Relaxed crystal structures

Ti6C2N (C2/m), relaxed in r2SCAN:
{"group": "C2/m", "cell": {"a": 10.463, "b": 18.136, "c": 6.045, "beta": 125.14}, "sites": [["Ti", "4i", 0.2452, 0, 0.2318], ["Ti", "8j", 0.2427, 0.332, 0.2322], ["Ti", "4i", 0.2448, 0, 0.755], ["Ti", "8j", 0.2452, 0.3324, 0.756], ["Ti", "8j", 0.0044, 0.0801, 0.754], ["Ti", "8j", 0.0073, 0.2527, 0.7588], ["Ti", "8j", 0.005, 0.4114, 0.7573], ["C", "2a", 0, 0, 0], ["C", "2c", 0, 0, 0.5], ["C", "4h", 0, 0.3323, 0.5], ["C", "8j", 0.2505, 0.0843, -0.001], ["N", "4g", 0, 0.3322, 0], ["N", "4e", 0.25, 0.25, 0]]}

LiTi3Rh4 (R-3m), relaxed in r2SCAN:
{"group": "R-3m", "cell": {"a": 4.306, "c": 21.106}, "sites": [["Li", "3a", 0, 0, 0], ["Ti", "3b", 0, 0, 0.5], ["Ti", "6c", 0, 0, 0.2553], ["Rh", "6c", 0, 0, 0.1275], ["Rh", "6c", 0, 0, 0.377]]}
